Relaxed structures: P41212 SiO2(001) on P2/c ScNbO4(010)

1 cell of SiO2(001) on 1 of ScNbO4(010), with [010] along [100]; the film is strained by +2.9% and −2.9% in the plane and −0.5% along its normal. The learned potential PET-MAD placed the film on the substrate, for up to three pairs of terminations. DFT then relaxed up to 6 Å on each side of the interface, with the rest of the substrate held and the rest of the film rigid, and the same atoms of each slab alone.

The interface (8 Nb, 54 O, 8 Sc and 11 Si atoms), relaxed in r2SCAN+rVV10:
81
Lattice="4.8177 0 0 0.1017 5.0879 0 0 0 53.76" pbc="T T F"
O 3.614 2.811 6.697
O 1.344 4.837 6.696
Sc 4.837 1.281 7.35
Nb 2.477 3.823 7.758
O 3.496 0.254 8.332
O 1.362 2.305 8.337
O 3.542 2.808 9.47
O 1.423 4.832 9.47
Nb 2.436 1.275 9.977
Sc 0.078 3.816 10.665
O 3.683 0.456 11.105
O 1.183 2.088 11.106
O 3.739 3.017 12.358
O 1.231 4.614 12.358
Sc 0.025 1.272 12.753
Nb 2.485 3.816 13.509
O 3.47 0.313 13.956
O 1.399 2.231 13.956
O 3.521 2.857 15.148
O 1.45 4.775 15.148
Nb 2.434 1.272 15.595
Sc 0.076 3.816 16.351
O 3.688 0.473 16.746
O 1.181 2.071 16.746
O 3.739 3.017 18.031
O 1.231 4.614 18.031
Sc 0.025 1.272 18.426
Nb 2.485 3.816 19.182
O 3.47 0.313 19.629
O 1.399 2.231 19.629
O 3.521 2.857 20.82
O 1.45 4.775 20.82
Nb 2.434 1.272 21.267
Sc 0.076 3.816 22.023
O 3.688 0.473 22.418
O 1.181 2.071 22.418
O 3.722 3.003 23.678
O 1.225 4.596 23.724
Sc 0.036 1.279 24.076
Nb 2.459 3.745 24.866
O 3.495 0.275 25.24
O 1.425 2.172 25.303
O 3.648 2.788 26.424
O 1.514 4.702 26.567
Nb 2.621 1.119 26.863
Sc 4.851 3.667 27.818
O 3.781 0.359 28.001
O 1.559 2.219 28.174
O 3.846 2.9 29.358
Si 2.298 2.714 29.581
O 1.575 4.188 29.808
O 1.809 1.643 30.687
Si 1.326 0.148 31.062
O 4.608 0.046 31.508
O 2.308 4.801 32.347
Si 3.692 0.127 32.832
O 3.824 1.643 33.368
O 4.176 4.185 34.013
Si 4.304 2.661 34.525
O 1.03 2.458 34.939
O 3.438 2.337 35.849
Si 1.893 2.146 36.266
O 1.635 0.623 36.734
O 1.548 3.17 37.466
Si 1.351 4.703 37.935
O 4.625 4.909 38.348
O 2.216 5.027 39.259
Si 3.66 0.129 39.676
O 3.917 1.652 40.147
O 4.108 4.193 40.876
Si 4.304 2.661 41.346
O 1.03 2.458 41.76
O 3.445 2.352 42.681
Si 1.894 2.178 43.092
O 1.645 0.663 43.591
O 1.548 3.209 44.282
Si 1.346 4.725 44.778
O 4.607 4.908 45.176
O 2.237 5.071 46.087
Si 3.601 0.614 46.244
O 4.012 1.814 47.064

The strained slab of P41212 SiO2(001) alone (22 O and 11 Si atoms), relaxed in r2SCAN+rVV10:
33
Lattice="4.8177 0 0 0.1017 5.0879 0 0 0 32" pbc="T T F"
O 3.652 2.419 7.017
Si 2.35 2.164 7.744
O 1.656 0.738 7.971
O 1.542 3.246 8.608
Si 1.317 4.765 9.103
O 4.585 4.923 9.515
O 2.173 5.045 10.456
Si 3.628 0.126 10.852
O 3.899 1.647 11.327
O 4.09 4.185 12.043
Si 4.305 2.659 12.518
O 1.03 2.456 12.932
O 3.439 2.335 13.842
Si 1.894 2.144 14.259
O 1.635 0.621 14.727
O 1.549 3.168 15.459
Si 1.351 4.701 15.927
O 4.626 4.907 16.341
O 2.217 5.025 17.251
Si 3.66 0.127 17.669
O 3.917 1.65 18.14
O 4.108 4.191 18.869
Si 4.305 2.659 19.338
O 1.03 2.456 19.753
O 3.445 2.35 20.674
Si 1.894 2.176 21.084
O 1.645 0.661 21.584
O 1.548 3.207 22.274
Si 1.346 4.723 22.771
O 4.608 4.906 23.169
O 2.238 5.069 24.08
Si 3.602 0.612 24.237
O 4.012 1.812 25.056

The interface (8 Nb, 54 O, 8 Sc and 11 Si atoms), relaxed in r2SCAN+rVV10:
81
Lattice="4.8177 0 0 0.1017 5.0879 0 0 0 53.76" pbc="T T F"
O 3.614 2.811 6.556
O 1.344 4.837 6.555
Sc 4.837 1.281 7.209
Nb 2.477 3.823 7.617
O 3.496 0.254 8.191
O 1.362 2.305 8.196
O 3.542 2.808 9.329
O 1.423 4.832 9.328
Nb 2.436 1.275 9.836
Sc 0.078 3.816 10.523
O 3.683 0.456 10.964
O 1.183 2.088 10.965
O 3.739 3.017 12.217
O 1.231 4.614 12.217
Sc 0.025 1.272 12.612
Nb 2.485 3.816 13.368
O 3.47 0.313 13.815
O 1.399 2.231 13.815
O 3.521 2.857 15.006
O 1.45 4.775 15.006
Nb 2.434 1.272 15.453
Sc 0.076 3.816 16.21
O 3.688 0.473 16.604
O 1.181 2.071 16.604
O 3.739 3.017 17.89
O 1.231 4.614 17.89
Sc 0.025 1.272 18.284
Nb 2.485 3.816 19.041
O 3.47 0.313 19.488
O 1.399 2.231 19.488
O 3.521 2.857 20.679
O 1.45 4.775 20.679
Nb 2.434 1.272 21.126
Sc 0.076 3.816 21.882
O 3.688 0.473 22.277
O 1.181 2.071 22.277
O 1.249 4.633 23.53
O 3.745 3.037 23.582
Sc 4.832 1.264 23.939
Nb 2.51 3.89 24.719
O 1.368 2.279 25.098
O 3.443 0.373 25.17
O 1.309 4.863 26.265
O 3.447 2.932 26.421
Nb 2.235 1.432 26.729
Sc 0.094 3.991 27.648
O 1.085 2.222 27.854
O 3.276 0.326 28.056
O 1.064 4.785 29.173
Si 2.609 4.939 29.454
O 3.288 3.463 29.764
O 2.971 0.909 30.586
Si 2.844 2.462 30.991
O 1.31 2.755 31.383
O 3.716 2.795 32.304
Si 0.44 3.027 32.714
O 0.684 4.546 33.195
O 0.807 1.999 33.905
Si 0.999 0.47 34.383
O 2.543 0.267 34.797
O 0.134 0.146 35.707
Si 3.508 5.043 36.123
O 3.249 3.52 36.592
O 3.061 0.979 37.324
Si 2.864 2.511 37.792
O 1.32 2.718 38.206
O 3.729 2.836 39.116
Si 0.457 3.026 39.534
O 0.713 4.549 40.004
O 0.803 2.002 40.734
Si 0.999 0.47 41.203
O 2.543 0.267 41.617
O 0.137 0.179 42.54
Si 3.405 0.014 42.956
O 3.25 3.614 43.51
O 3.037 1.073 44.11
Si 2.846 2.576 44.665
O 1.305 2.825 45.087
O 3.757 2.723 45.997
Si 0.412 2.143 46.252
O 0.875 1.072 47.207

The strained slab of P41212 SiO2(001) alone (22 O and 11 Si atoms), relaxed in r2SCAN+rVV10:
33
Lattice="4.8177 0 0 0.1017 5.0879 0 0 0 32" pbc="T T F"
O 1.166 0.363 6.758
Si 2.398 0.06 7.579
O 3.126 3.712 7.92
O 3.183 1.123 8.502
Si 2.836 2.601 9.054
O 1.286 2.687 9.497
O 3.69 2.888 10.396
Si 0.422 3.028 10.815
O 0.718 4.545 11.286
O 0.754 1.999 12.015
Si 0.989 0.473 12.484
O 2.532 0.27 12.899
O 0.123 0.149 13.808
Si 3.498 5.046 14.225
O 3.239 3.523 14.693
O 3.051 0.982 15.425
Si 2.853 2.515 15.894
O 1.31 2.722 16.307
O 3.719 2.84 17.218
Si 0.446 3.029 17.635
O 0.703 4.552 18.106
O 0.792 2.006 18.835
Si 0.989 0.473 19.305
O 2.532 0.27 19.719
O 0.127 0.183 20.642
Si 3.395 0.018 21.058
O 3.24 3.618 21.611
O 3.026 1.077 22.211
Si 2.836 2.58 22.767
O 1.295 2.829 23.189
O 3.746 2.726 24.099
Si 0.402 2.147 24.353
O 0.865 1.076 25.308
